Relaxed surfaces of NaNb6Ge6Sb6 (I4/mmm)

Miller indices refer to the conventional cell with roughly a = 3.7 Å, c = 54.3 Å. A slab's termination, or an adsorbate's site, needn't be the most stable one. Unless it was free, the lattice is the bulk crystal's, which may come from another functional.

A (001) slab (12 Ge, 2 Na, 12 Nb and 12 Sb atoms), relaxed in r2SCAN+rVV10:
38
Lattice="5.2279 0 0 0 5.2279 0 0 0 42.4221" pbc="T T F"
Na 0 0 7.774
Sb 2.614 0 9.64
Sb 0 2.614 9.64
Nb 0 0 10.983
Nb 2.614 2.614 10.952
Ge 1.309 1.309 12.953
Ge 3.919 1.309 12.953
Ge 1.309 3.919 12.953
Ge 3.919 3.919 12.953
Nb 2.614 0 14.992
Nb 0 2.614 14.992
Sb 0 0 16.15
Sb 2.614 2.614 16.15
Sb 2.614 0 18.008
Sb 0 2.614 18.008
Nb 0 0 19.189
Nb 2.614 2.614 19.189
Ge 1.307 1.307 21.211
Ge 3.921 1.307 21.211
Ge 1.307 3.921 21.211
Ge 3.921 3.921 21.211
Nb 2.614 0 23.234
Nb 0 2.614 23.233
Sb 0 0 24.415
Sb 2.614 2.614 24.415
Sb 2.614 0 26.272
Sb 0 2.614 26.272
Nb 0 0 27.43
Nb 2.614 2.614 27.43
Ge 1.309 1.305 29.469
Ge 3.919 1.305 29.469
Ge 1.309 3.923 29.469
Ge 3.919 3.923 29.469
Nb 0 2.614 31.439
Nb 2.614 0 31.47
Sb 0 0 32.782
Sb 2.614 2.614 32.782
Na 0 2.614 34.648

A (116) slab (30 Ge, 5 Na, 30 Nb and 30 Sb atoms), relaxed in r2SCAN+rVV10:
95
Lattice="5.2279 0 0 0 28.6944 0 0 0 26.8225" pbc="T T F"
Sb 2.614 21.787 7.681
Sb 0 13.426 7.92
Nb 0 3.799 8.023
Sb 2.614 4.847 7.97
Nb 2.614 12.392 7.966
Na 0 24.524 8.041
Nb 0 20.996 8.175
Ge 1.295 10.141 8.298
Ge 3.933 10.141 8.298
Ge 1.327 18.711 8.286
Ge 3.901 18.711 8.286
Ge 1.312 1.551 8.393
Ge 3.916 1.551 8.393
Sb 0 6.821 8.598
Sb 2.614 15.403 8.575
Sb 2.614 26.929 8.714
Nb 2.614 7.813 9.091
Nb 0 16.392 9.073
Nb 0 27.967 9.251
Nb 0 11.692 10.29
Nb 2.614 20.255 10.302
Nb 2.614 3.117 10.353
Sb 2.614 12.831 10.631
Na 2.614 23.788 10.592
Sb 0 4.254 10.68
Ge 1.298 17.985 10.84
Ge 3.93 17.985 10.84
Sb 0 21.53 10.784
Ge 1.317 9.398 10.854
Ge 3.911 9.398 10.854
Ge 1.3 0.837 10.95
Ge 3.928 0.837 10.95
Sb 0 14.525 11.136
Sb 2.614 5.955 11.179
Sb 0 25.921 11.209
Nb 0 7.086 11.54
Nb 2.614 15.662 11.514
Nb 2.614 27.195 11.593
Nb 0 2.358 12.843
Nb 2.614 10.923 12.781
Nb 0 19.487 12.779
Sb 0 12.033 13.095
Sb 2.614 20.737 13.133
Sb 2.614 3.473 13.15
Ge 1.302 8.632 13.411
Ge 3.925 8.632 13.411
Ge 1.306 17.213 13.366
Ge 3.922 17.213 13.366
Na 0 22.98 13.411
Ge 1.306 0.051 13.457
Ge 3.922 0.051 13.457
Sb 0 5.232 13.727
Sb 2.614 13.792 13.672
Sb 2.614 25.222 13.689
Nb 2.614 6.341 14.042
Nb 0 14.907 13.979
Nb 0 26.472 14.043
Nb 2.614 18.764 15.23
Nb 2.614 1.603 15.309
Nb 0 10.179 15.283
Sb 2.614 11.31 15.644
Sb 0 20.038 15.613
Sb 0 2.74 15.686
Ge 1.3 16.428 15.872
Ge 3.928 16.428 15.872
Ge 1.317 7.867 15.969
Ge 3.911 7.867 15.969
Sb 0 24.429 16.039
Ge 1.298 27.974 15.982
Ge 3.93 27.974 15.982
Sb 0 13.011 16.143
Sb 2.614 4.434 16.191
Na 2.614 22.172 16.23
Nb 0 5.573 16.532
Nb 2.614 14.148 16.469
Nb 2.614 25.704 16.521
Nb 0 17.992 17.572
Nb 0 0.873 17.75
Nb 2.614 9.452 17.732
Sb 2.614 19.03 18.108
Sb 2.614 1.862 18.247
Sb 0 10.444 18.225
Ge 1.312 15.714 18.43
Ge 3.916 15.714 18.43
Ge 1.295 7.124 18.524
Ge 3.933 7.124 18.524
Ge 1.327 27.248 18.536
Ge 3.901 27.248 18.536
Nb 0 24.964 18.648
Nb 0 13.466 18.799
Na 0 21.435 18.781
Sb 0 3.838 18.903
Nb 2.614 4.872 18.857
Sb 2.614 12.418 18.852
Sb 2.614 24.172 19.141

A (109) slab (24 Ge, 4 Na, 24 Nb and 24 Sb atoms), relaxed in r2SCAN+rVV10:
76
Lattice="3.6967 0 0 -1.8483 32.2273 0 0 0 28.0939" pbc="T T F"
Ge 0 5.692 7.354
Sb 0 9.545 7.453
Nb 0 3.096 8.142
Ge 0 14.666 8.412
Nb 1.848 7.513 8.479
Sb 0 18.505 8.588
Sb 1.848 1.029 8.807
Ge 1.848 4.851 8.951
Nb 0 12.016 9.119
Na 1.848 30.028 9.361
Nb 1.848 16.455 9.582
Ge 0 23.643 9.633
Sb 0 27.301 9.802
Sb 1.848 10.06 9.955
Ge 1.848 13.781 10.001
Nb 0 20.985 10.285
Ge 0 3.853 10.6
Sb 0 7.527 10.627
Nb 1.848 25.371 10.838
Nb 0 1.154 11.07
Sb 1.848 19.009 11.072
Ge 1.848 22.711 11.202
Nb 1.848 5.57 11.649
Ge 0 12.796 11.653
Sb 0 16.468 11.723
Sb 0 31.308 11.949
Ge 1.848 2.858 12.132
Nb 0 10.103 12.21
Na 1.848 28.367 12.479
Nb 1.848 14.508 12.729
Ge 0 21.751 12.822
Sb 0 25.468 13.01
Sb 1.848 8.14 13.175
Ge 1.848 11.829 13.243
Nb 0 19.05 13.331
Ge 0 1.912 13.711
Sb 0 5.611 13.828
Nb 1.848 23.427 13.927
Nb 1.848 31.487 14.167
Sb 1.848 17.075 14.266
Ge 1.848 20.774 14.383
Nb 1.848 3.637 14.763
Ge 0 10.858 14.851
Sb 0 14.547 14.919
Sb 0 29.446 15.084
Ge 1.848 0.936 15.272
Nb 0 8.178 15.365
Na 1.848 26.547 15.615
Nb 1.848 12.584 15.884
Ge 0 19.829 15.962
Sb 0 23.606 16.145
Sb 1.848 6.219 16.371
Ge 1.848 9.89 16.441
Nb 0 17.117 16.445
Ge 1.848 32.203 16.892
Sb 0 3.678 17.022
Nb 1.848 21.532 17.024
Nb 1.848 29.543 17.256
Sb 1.848 15.159 17.467
Ge 1.848 18.833 17.494
Nb 1.848 1.702 17.809
Ge 0 8.906 18.092
Sb 0 12.627 18.139
Sb 0 27.613 18.292
Nb 0 6.232 18.512
Ge 0 31.271 18.461
Na 1.848 24.886 18.733
Nb 1.848 10.671 18.975
Ge 0 17.836 19.143
Sb 0 21.658 19.287
Sb 1.848 4.182 19.506
Nb 0 15.173 19.615
Ge 1.848 8.021 19.682
Nb 1.848 19.591 19.951
Sb 1.848 13.142 20.641
Ge 1.848 16.995 20.74

A (118) slab (30 Ge, 5 Na, 30 Nb and 30 Sb atoms), relaxed in r2SCAN+rVV10 with the first 32 atoms held:
95
Lattice="5.2279 0 0 2.6139 29.5161 0 0 0 26.801" pbc="T T F"
Sb 5.228 25.56 11.502
Nb 5.228 11.016 11.583
Sb 5.228 18.564 11.647
Ge 3.921 22.017 11.557
Ge 6.535 22.017 11.557
Nb 2.614 19.649 12.058
Na 2.614 27.664 12.299
Nb 5.228 6.164 12.54
Ge 1.307 3.795 13.04
Ge 3.921 3.795 13.04
Sb 2.614 7.249 12.951
Nb 2.614 14.796 13.015
Sb 2.614 0.252 13.096
Sb 5.228 15.902 13.434
Ge 1.307 12.443 13.521
Ge 3.921 12.443 13.521
Nb 5.228 23.411 13.483
Nb 5.228 1.476 13.559
Sb 5.228 8.985 13.609
Sb 2.614 24.634 13.946
Nb 2.614 10.09 14.027
Ge 3.921 21.091 14.002
Ge 6.535 21.091 14.002
Sb 2.614 17.638 14.091
Nb 5.228 18.723 14.502
Na 5.228 26.738 14.743
Nb 2.614 5.238 14.984
Sb 5.228 6.323 15.395
Ge 1.307 2.869 15.485
Ge 3.921 2.869 15.485
Nb 5.228 13.87 15.459
Sb 2.614 28.842 15.54
Na 2.614 29.4 7.684
Nb 5.228 7.9 7.862
Sb 2.614 8.955 7.871
Ge 1.307 5.619 8.083
Ge 3.921 5.619 8.083
Sb 2.614 2.155 8.233
Nb 2.614 16.555 8.339
Sb 5.228 17.593 8.355
Sb 2.614 25.953 8.426
Ge 1.294 14.281 8.526
Ge 3.934 14.281 8.526
Sb 5.228 10.912 8.625
Nb 5.228 3.271 8.807
Nb 5.228 25.122 8.876
Ge 3.904 22.842 9.006
Ge 6.552 22.842 9.006
Sb 2.614 19.547 9.124
Nb 2.614 11.888 9.181
Nb 5.228 20.515 9.683
Na 5.228 28.517 9.938
Nb 2.614 7.074 10.138
Sb 5.228 8.213 10.534
Ge 1.303 4.74 10.583
Ge 3.925 4.74 10.583
Nb 5.228 15.725 10.613
Sb 5.228 1.094 10.686
Ge 1.313 13.38 11.023
Ge 3.915 13.38 11.023
Sb 2.614 16.855 11.017
Nb 2.614 2.353 11.112
Sb 2.614 9.884 11.139
Nb 2.614 24.313 11.052
Sb 2.614 14.998 15.899
Nb 2.614 22.515 15.948
Nb 2.614 0.587 15.988
Sb 2.614 8.032 16.027
Ge 1.313 11.506 16.019
Ge 3.915 11.506 16.019
Nb 5.228 9.162 16.43
Ge 3.924 20.127 16.443
Ge 6.531 20.127 16.443
Sb 5.228 23.808 16.379
Sb 5.228 16.668 16.512
Nb 2.614 17.804 16.901
Nb 5.228 4.388 17.357
Na 2.614 25.806 17.698
Sb 2.614 5.347 17.919
Nb 2.614 12.999 17.861
Ge 1.333 2.071 18.036
Ge 3.895 2.071 18.036
Nb 5.228 21.603 18.205
Nb 2.614 29.317 18.158
Sb 5.228 13.974 18.421
Ge 1.295 10.608 18.516
Ge 3.933 10.608 18.516
Sb 5.228 28.564 18.609
Sb 5.228 7.299 18.692
Nb 2.614 8.336 18.707
Sb 2.614 22.37 18.854
Ge 3.914 19.247 18.953
Ge 6.542 19.247 18.953
Sb 2.614 15.899 19.154
Nb 5.228 16.976 19.189

A (107) slab (24 Ge, 4 Na, 24 Nb and 24 Sb atoms), relaxed in r2SCAN+rVV10 with the first 31 atoms held:
76
Lattice="3.6967 0 0 -1.8483 30.484 0 0 0 28.5643" pbc="T T F"
Sb 0 1.639 11.839
Sb 0 10.69 11.998
Sb 0 19.817 12.194
Ge 1.848 28.443 12.155
Ge 0 7.005 12.313
Ge 0 16.051 12.47
Nb 1.848 25.861 12.986
Nb 0 30.288 13.02
Nb 0 4.39 13.128
Nb 1.848 8.835 13.17
Nb 0 13.421 13.279
Nb 1.848 17.848 13.313
Ge 0 27.659 13.829
Ge 1.848 6.22 13.986
Ge 1.848 15.266 14.144
Sb 0 23.892 14.104
Sb 1.848 2.536 14.3
Sb 1.848 11.586 14.46
Na 1.848 21.07 14.823
Sb 0 0.07 15.186
Sb 0 9.121 15.346
Sb 0 18.248 15.541
Ge 1.848 26.874 15.502
Ge 0 5.436 15.66
Ge 0 14.482 15.817
Nb 1.848 24.292 16.333
Nb 0 28.719 16.367
Nb 0 2.821 16.475
Nb 1.848 7.266 16.518
Nb 0 11.852 16.626
Nb 1.848 16.279 16.66
Na 1.848 23.523 7.904
Sb 0 26.195 7.988
Sb 0 3.331 8.448
Sb 0 12.331 8.634
Sb 0 21.103 8.786
Ge 1.848 30.011 8.781
Ge 0 8.515 8.886
Ge 0 17.515 9.066
Nb 1.848 1.38 9.716
Nb 1.848 27.396 9.739
Nb 0 5.958 9.861
Nb 1.848 10.416 9.862
Nb 0 14.974 10.028
Nb 1.848 19.374 10.06
Ge 0 29.28 10.438
Ge 1.848 7.806 10.561
Ge 1.848 16.787 10.742
Sb 0 25.297 10.772
Sb 1.848 4.095 10.888
Sb 1.848 13.116 11.05
Na 1.848 22.538 11.454
Ge 0 26.114 17.174
Ge 1.848 4.649 17.351
Ge 1.848 13.67 17.461
Sb 0 22.274 17.461
Sb 1.848 0.991 17.664
Sb 1.848 10.004 17.826
Na 1.848 19.448 18.09
Sb 1.848 29.059 18.583
Sb 0 7.561 18.751
Sb 0 16.667 18.913
Ge 1.848 25.468 18.905
Ge 0 3.863 19.097
Ge 0 12.859 19.214
Nb 1.848 23.014 19.43
Nb 0 27.233 19.633
Nb 0 1.26 19.795
Nb 1.848 5.709 19.789
Nb 1.848 14.69 19.821
Nb 0 10.254 19.958
Ge 0 24.61 20.561
Ge 1.848 3.154 20.772
Ge 1.848 12.189 20.883
Sb 0 29.825 21.011
Sb 1.848 8.337 21.186

A (110) slab (24 Ge, 4 Na, 24 Nb and 24 Sb atoms), relaxed in r2SCAN+rVV10:
76
Lattice="5.2279 0 0 -2.6139 27.6021 0 0 0 25.2757" pbc="T T F"
Ge 1.36 5.526 7.635
Ge 1.307 13.801 7.622
Ge 1.254 22.076 7.635
Na 0 0 8.454
Sb 2.719 2.674 8.453
Sb 0.019 8.663 8.545
Sb 2.671 10.726 8.533
Sb -0.057 16.876 8.533
Sb 2.595 18.939 8.545
Sb -0.105 24.928 8.453
Nb 2.631 7.598 8.842
Nb 0.069 11.777 8.835
Nb 2.545 15.825 8.835
Nb -0.017 20.004 8.842
Nb 0.129 3.578 8.974
Nb 2.485 24.024 8.974
Ge -1.307 13.801 9.801
Ge 3.969 5.598 9.87
Ge -1.355 22.004 9.87
Ge 1.307 13.801 10.13
Ge 1.366 5.618 10.151
Ge 1.248 21.985 10.151
Na 2.614 0 11.242
Nb 2.648 3.553 11.328
Sb 2.649 8.809 11.318
Sb 0.024 10.593 11.328
Nb 2.638 11.768 11.333
Nb -0.024 15.835 11.333
Sb 2.59 17.009 11.328
Sb -0.035 18.793 11.318
Nb -0.035 24.049 11.328
Sb 0.037 2.214 11.416
Nb 0.032 7.623 11.35
Nb 2.581 19.979 11.35
Sb 2.577 25.388 11.416
Ge 3.954 5.574 12.536
Ge -1.307 13.801 12.538
Ge -1.34 22.028 12.536
Ge 1.34 5.574 12.739
Ge 1.307 13.801 12.738
Ge 1.274 22.028 12.739
Sb 2.651 2.214 13.86
Nb 0.035 3.553 13.947
Nb 2.646 7.623 13.925
Sb 2.637 10.593 13.947
Nb 0.024 11.768 13.943
Nb 2.59 15.835 13.943
Sb -0.024 17.009 13.947
Nb -0.032 19.979 13.925
Nb 2.579 24.049 13.947
Sb -0.037 25.388 13.86
Na 0 0 14.034
Sb 0.035 8.809 13.958
Sb 2.579 18.793 13.958
Ge 3.98 5.618 15.125
Ge -1.307 13.801 15.146
Ge -1.366 21.985 15.125
Ge 1.355 5.598 15.406
Ge 1.258 22.004 15.406
Ge 1.307 13.801 15.475
Nb 2.743 3.578 16.302
Nb -0.129 24.024 16.302
Nb 0.017 7.598 16.434
Nb 2.683 11.777 16.441
Nb -0.069 15.825 16.441
Nb 2.597 20.004 16.434
Sb 2.633 8.663 16.73
Sb 0.057 10.726 16.742
Sb 2.557 16.876 16.742
Sb -0.019 18.939 16.73
Na 2.614 0 16.822
Sb 0.105 2.674 16.823
Sb 2.509 24.928 16.823
Ge 3.974 5.526 17.64
Ge -1.36 22.076 17.64
Ge -1.307 13.801 17.654

A (118) slab (30 Ge, 5 Na, 30 Nb and 30 Sb atoms), relaxed in r2SCAN+rVV10:
95
Lattice="5.2279 0 0 2.6139 29.5161 0 0 0 27.1186" pbc="T T F"
Sb 2.577 4.784 7.44
Ge 1.441 7.742 7.591
Sb 5.235 19.643 7.75
Nb 5.235 5.581 8.108
Sb 5.235 13.195 8.119
Ge 3.949 16.491 8.101
Ge 6.522 16.492 8.099
Nb 2.621 18.779 8.149
Na 2.615 22.263 8.333
Nb 2.622 14.164 8.72
Nb 5.214 0.607 9.033
Sb 2.601 1.694 8.974
Sb 5.221 24.609 9.238
Ge 3.923 27.878 9.233
Ge 6.516 27.874 9.228
Nb 2.621 9.226 9.528
Sb 5.222 10.359 9.498
Sb 5.225 3.424 9.868
Ge 3.919 6.983 9.864
Nb 2.607 25.543 9.881
Ge 1.293 6.94 9.984
Nb 5.236 17.864 10.211
Nb 2.607 4.559 10.36
Sb 2.622 12.018 10.471
Ge 3.921 15.561 10.584
Ge 6.549 15.561 10.583
Sb 2.622 19.078 10.797
Na 5.229 21.309 10.828
Nb 5.234 13.165 11.003
Nb 5.221 29.282 11.305
Sb 2.608 23.344 11.635
Sb 5.224 0.839 11.739
Ge 3.905 26.964 11.716
Ge 6.537 26.966 11.714
Nb 5.227 8.34 11.901
Nb 5.222 24.585 12.138
Sb 2.611 2.524 12.321
Ge 3.917 5.987 12.315
Sb 2.618 9.415 12.305
Ge 1.31 5.972 12.358
Nb 2.621 16.878 12.624
Nb 5.226 3.626 12.802
Sb 5.231 11.096 12.94
Ge 1.315 14.547 12.991
Ge 3.927 14.547 12.991
Sb 5.234 18.087 13.078
Nb 2.618 12.195 13.383
Na 2.614 20.257 13.559
Nb 2.61 28.318 13.736
Sb 5.222 22.426 14.041
Ge 3.913 25.966 14.128
Ge 6.528 25.966 14.128
Sb 5.225 29.417 14.179
Nb 2.616 7.371 14.317
Nb 2.607 23.636 14.494
Sb 5.224 1.582 14.814
Ge 1.304 5.025 14.761
Ge 3.925 5.01 14.803
Sb 5.231 8.473 14.798
Nb 5.234 15.928 14.981
Nb 2.614 2.657 15.217
Sb 2.617 10.158 15.38
Ge 1.323 13.549 15.403
Ge 3.918 13.547 15.404
Sb 2.62 17.169 15.484
Nb 5.234 11.231 15.814
Nb 5.222 27.348 16.115
Na 5.227 19.204 16.291
Sb 2.606 21.435 16.322
Ge 3.907 24.952 16.535
Ge 6.534 24.952 16.535
Sb 2.606 28.495 16.648
Nb 5.235 6.438 16.758
Nb 5.22 22.649 16.908
Ge 1.321 4.057 17.135
Nb 2.621 14.97 17.238
Ge 3.923 4.014 17.254
Sb 2.617 7.573 17.251
Sb 2.619 0.638 17.621
Nb 5.221 1.771 17.591
Ge 1.305 12.635 17.885
Ge 3.939 12.64 17.891
Sb 5.235 15.904 17.881
Sb 5.241 9.303 18.145
Nb 2.627 10.39 18.085
Nb 2.606 26.349 18.399
Na 2.613 18.25 18.786
Nb 2.607 5.416 19.01
Nb 2.607 21.734 18.97
Ge 3.934 24.022 19.02
Ge 6.506 24.022 19.018
Sb 5.221 27.318 19
Sb 5.221 20.871 19.369
Ge 1.173 3.255 19.528
Sb 5.265 6.214 19.679

A (114) slab (24 Ge, 4 Na, 24 Nb and 24 Sb atoms), relaxed in r2SCAN+rVV10 with the first 32 atoms held:
76
Lattice="5.2279 0 0 2.6139 28.0928 0 0 0 25.0931" pbc="T T F"
Nb 2.614 22.651 10.6
Sb 5.228 8.953 10.666
Sb 5.228 23.936 10.844
Nb 2.614 10.115 10.886
Ge 1.307 3.744 11.01
Ge 3.921 3.744 11.01
Na 2.614 26.147 11.262
Ge 3.921 20.457 11.515
Ge 6.535 20.457 11.515
Nb 5.228 14.086 11.639
Sb 2.614 0.265 11.681
Nb 5.228 1.55 11.925
Sb 2.614 15.248 11.858
Sb 5.228 17.072 12.204
Nb 2.614 18.212 12.42
Ge 1.307 11.857 12.547
Ge 3.921 11.857 12.547
Nb 2.614 5.503 12.673
Sb 5.228 6.643 12.889
Sb 2.614 8.467 13.235
Nb 5.228 22.165 13.169
Sb 2.614 23.45 13.412
Nb 5.228 9.628 13.455
Ge 1.307 3.258 13.578
Ge 3.921 3.258 13.578
Na 5.228 25.661 13.831
Ge 3.921 19.971 14.083
Ge 6.535 19.971 14.083
Nb 2.614 13.6 14.207
Sb 2.614 27.872 14.249
Sb 5.228 14.761 14.427
Nb 2.614 1.064 14.493
Sb 5.236 7.453 7.598
Ge 1.313 12.768 7.566
Nb 2.624 6.416 7.777
Sb 2.606 23.708 7.767
Sb 2.657 9.561 7.966
Nb 5.22 23.032 8.337
Ge 1.31 4.208 8.395
Ge 3.929 4.208 8.39
Nb 5.276 10.555 8.427
Na 5.245 26.558 8.456
Ge 3.89 20.816 8.861
Ge 6.552 20.817 8.862
Sb 5.232 0.882 9.099
Sb 5.197 15.641 9.112
Nb 2.581 14.526 9.171
Nb 2.618 2.014 9.482
Sb 2.602 17.578 9.534
Ge 3.924 12.356 9.821
Nb 5.22 18.655 9.933
Ge 1.302 12.328 10.023
Nb 5.231 5.984 10.152
Sb 2.617 7.169 10.358
Sb 2.611 16.546 14.735
Nb 5.225 17.731 14.941
Ge 3.926 11.387 15.07
Nb 5.235 5.06 15.16
Ge 1.303 11.359 15.272
Sb 2.626 6.137 15.559
Nb 2.61 21.701 15.611
Nb 2.647 9.189 15.922
Sb 5.258 8.074 15.981
Sb 5.223 22.833 15.994
Ge 1.338 2.899 16.233
Ge 3.904 2.898 16.231
Na 2.597 25.25 16.637
Nb 5.18 13.16 16.666
Ge 3.917 19.507 16.698
Ge 6.526 19.507 16.703
Nb 5.236 0.683 16.756
Sb 2.571 14.154 17.127
Sb 2.622 0.007 17.326
Nb 2.604 17.299 17.316
Ge 3.914 10.947 17.527
Sb 5.219 16.262 17.495

A (114) slab (24 Ge, 4 Na, 24 Nb and 24 Sb atoms), relaxed in r2SCAN+rVV10 with the first 30 atoms held:
76
Lattice="5.2279 0 0 2.6139 28.0928 0 0 0 25.5027" pbc="T T F"
Nb 2.614 18.212 10.883
Ge 1.307 11.857 11.01
Ge 3.921 11.857 11.01
Nb 2.614 5.503 11.137
Sb 5.228 6.643 11.352
Nb 5.228 22.165 11.632
Sb 2.614 8.467 11.698
Nb 5.228 9.628 11.918
Sb 2.614 23.45 11.875
Ge 1.307 3.258 12.041
Ge 3.921 3.258 12.041
Na 5.228 25.661 12.294
Ge 3.921 19.971 12.547
Ge 6.535 19.971 12.547
Nb 2.614 13.6 12.67
Sb 2.614 27.872 12.713
Sb 5.228 14.761 12.89
Nb 2.614 1.064 12.956
Sb 2.614 16.585 13.236
Nb 5.228 17.725 13.451
Ge 1.307 11.371 13.578
Ge 3.921 11.371 13.578
Nb 5.228 5.017 13.705
Sb 2.614 6.157 13.921
Nb 2.614 21.678 14.2
Sb 5.228 7.981 14.266
Sb 5.228 22.963 14.444
Nb 2.614 9.142 14.486
Ge 1.307 2.771 14.61
Ge 3.921 2.771 14.61
Ge 3.92 20.91 7.458
Ge 6.536 20.91 7.458
Sb 5.228 15.464 7.552
Nb 2.614 14.499 7.773
Sb 2.614 17.656 7.996
Ge 1.299 12.297 8.366
Ge 3.929 12.297 8.366
Nb 5.228 18.685 8.385
Sb 2.614 6.968 8.596
Nb 5.228 5.907 8.77
Sb 5.228 23.497 8.939
Sb 5.228 9.007 9.027
Nb 2.614 22.545 9.211
Ge 1.308 3.706 9.411
Ge 3.92 3.706 9.411
Nb 2.614 10.071 9.411
Na 2.614 26.14 9.6
Ge 3.931 20.396 10.008
Ge 6.525 20.396 10.008
Sb 2.614 0.39 10.132
Nb 5.228 14.08 10.149
Sb 2.614 15.267 10.346
Nb 5.228 1.524 10.509
Sb 5.228 17.025 10.63
Na 2.614 25.124 14.985
Sb 5.228 27.272 15.091
Nb 5.228 13.144 15.173
Ge 3.917 19.423 15.208
Ge 6.539 19.423 15.208
Nb 5.228 0.572 15.442
Sb 2.614 14.196 15.574
Nb 2.614 17.225 15.874
Sb 5.228 16.124 15.956
Nb 2.614 4.571 16.195
Ge 1.311 10.929 16.23
Ge 3.917 10.929 16.23
Nb 5.228 21.281 16.501
Sb 5.228 5.628 16.582
Nb 5.228 8.729 16.852
Sb 2.614 7.695 17.03
Ge 1.288 2.359 17.239
Ge 3.94 2.359 17.239
Sb 2.614 21.924 17.252
Nb 2.614 0.099 17.615
Na 5.228 24.671 17.779
Sb 2.614 27.47 18.199

A (114) slab (24 Ge, 4 Na, 24 Nb and 24 Sb atoms), relaxed in r2SCAN+rVV10 with the first 30 atoms held:
76
Lattice="5.2279 0 0 2.6139 28.0928 0 0 0 25.3791" pbc="T T F"
Ge 3.921 19.971 10.893
Ge 6.535 19.971 10.893
Nb 2.614 13.6 11.017
Sb 2.614 27.872 11.059
Sb 5.228 14.761 11.237
Nb 2.614 1.064 11.303
Sb 2.614 16.585 11.582
Nb 5.228 17.725 11.798
Ge 1.307 11.371 11.925
Ge 3.921 11.371 11.925
Nb 5.228 5.017 12.051
Sb 2.614 6.157 12.267
Nb 2.614 21.678 12.547
Sb 5.228 7.981 12.613
Nb 2.614 9.142 12.833
Sb 5.228 22.963 12.79
Ge 1.307 2.771 12.956
Ge 3.921 2.771 12.956
Na 2.614 25.174 13.209
Ge 3.921 19.484 13.461
Ge 6.535 19.484 13.461
Nb 5.228 13.114 13.585
Sb 5.228 27.385 13.627
Sb 2.614 14.275 13.805
Nb 5.228 0.577 13.871
Sb 5.228 16.099 14.15
Nb 2.614 17.239 14.366
Ge 1.307 10.885 14.493
Ge 3.921 10.885 14.493
Nb 2.614 4.53 14.62
Sb 5.228 23.367 7.306
Na 2.614 26.15 7.798
Ge 1.307 3.726 7.879
Ge 3.92 3.726 7.879
Nb 2.614 22.64 7.88
Sb 2.614 0.735 8.335
Ge 3.94 20.381 8.262
Ge 6.516 20.381 8.262
Sb 2.614 15.053 8.472
Nb 5.228 14.015 8.648
Nb 5.228 1.589 8.903
Sb 5.228 17.118 8.921
Ge 1.309 11.819 9.277
Ge 3.919 11.819 9.277
Nb 2.614 18.171 9.308
Nb 2.614 5.455 9.542
Sb 5.228 6.56 9.552
Sb 2.614 8.56 9.922
Nb 5.228 22.168 10.057
Nb 5.228 9.609 10.327
Ge 1.313 3.287 10.439
Ge 3.914 3.287 10.439
Sb 2.614 23.549 10.406
Na 5.228 25.696 10.598
Sb 5.228 5.748 14.833
Nb 5.228 21.217 14.994
Sb 2.614 7.48 15.136
Nb 5.228 8.667 15.354
Sb 2.614 22.338 15.377
Ge 1.297 2.325 15.645
Ge 3.931 2.325 15.645
Na 5.228 24.692 15.968
Nb 2.614 12.673 16.09
Ge 3.92 19.035 16.091
Ge 6.536 19.035 16.091
Nb 2.614 0.116 16.157
Sb 5.228 13.739 16.476
Nb 5.228 16.834 16.732
Sb 2.614 27.405 16.657
Sb 2.614 15.77 16.908
Nb 5.228 4.179 17.022
Ge 1.297 10.444 17.136
Ge 3.931 10.444 17.136
Sb 2.614 5.146 17.509
Nb 2.614 8.234 17.717
Sb 5.228 7.271 17.941

A (112) slab (24 Ge, 4 Na, 24 Nb and 24 Sb atoms), relaxed in r2SCAN+rVV10 with the first 28 atoms held:
76
Lattice="5.2279 0 0 0 27.7256 0 0 0 24.8498" pbc="T T F"
Sb 0 1.501 10.56
Nb 2.614 2.803 10.683
Nb 0 6.808 11.062
Ge 1.307 21.344 11.126
Ge 3.921 21.344 11.126
Sb 2.614 7.963 11.172
Sb 0 9.811 11.347
Nb 2.614 10.988 11.458
Nb 0 15.012 11.839
Sb 2.614 16.189 11.951
Sb 0 18.037 12.126
Ge 1.307 4.656 12.172
Ge 3.921 4.656 12.172
Nb 2.614 19.192 12.235
Nb 0 23.198 12.615
Sb 2.614 24.5 12.738
Ge 1.307 12.877 12.95
Ge 3.921 12.877 12.95
Na 0 26.74 12.95
Sb 2.614 1.254 13.162
Nb 0 2.557 13.285
Nb 2.614 6.562 13.665
Ge 1.307 21.098 13.729
Ge 3.921 21.098 13.729
Sb 0 7.717 13.774
Sb 2.614 9.565 13.949
Nb 0 10.742 14.061
Nb 2.614 14.766 14.442
Sb 2.614 24.427 7.247
Na 0 27.226 7.376
Sb 2.614 2.285 7.663
Ge 1.304 13.345 7.793
Ge 3.924 13.345 7.793
Nb 0 23.747 7.885
Nb 0 2.979 8.356
Sb 0 8.171 8.418
Ge 1.324 21.532 8.468
Ge 3.904 21.532 8.468
Nb 2.614 7.089 8.622
Sb 2.614 10.185 8.613
Nb 0 11.24 8.933
Sb 0 16.355 9.223
Nb 2.614 15.214 9.293
Sb 2.614 18.336 9.41
Ge 1.312 4.953 9.466
Ge 3.916 4.953 9.466
Nb 0 19.432 9.716
Nb 2.614 23.464 10.094
Na 2.614 27.024 10.205
Sb 0 24.877 10.323
Ge 1.307 13.118 10.366
Ge 3.921 13.118 10.366
Sb 0 15.994 14.536
Ge 1.3 4.463 14.739
Ge 3.928 4.463 14.739
Sb 2.614 17.75 14.683
Nb 0 18.96 14.79
Nb 2.614 22.965 15.095
Sb 0 24.132 15.361
Nb 2.614 2.394 15.728
Ge 1.302 12.632 15.702
Ge 3.925 12.632 15.702
Na 2.614 26.506 15.668
Sb 0 1.481 16.101
Nb 0 6.316 16.187
Ge 1.302 20.886 16.383
Ge 3.926 20.886 16.383
Sb 2.614 7.389 16.485
Nb 2.614 10.481 16.485
Sb 0 9.414 16.727
Nb 0 14.624 16.855
Nb 2.614 18.734 17.18
Ge 1.308 4.184 17.33
Ge 3.919 4.184 17.33
Sb 2.614 15.635 17.275
Sb 0 17.744 17.474
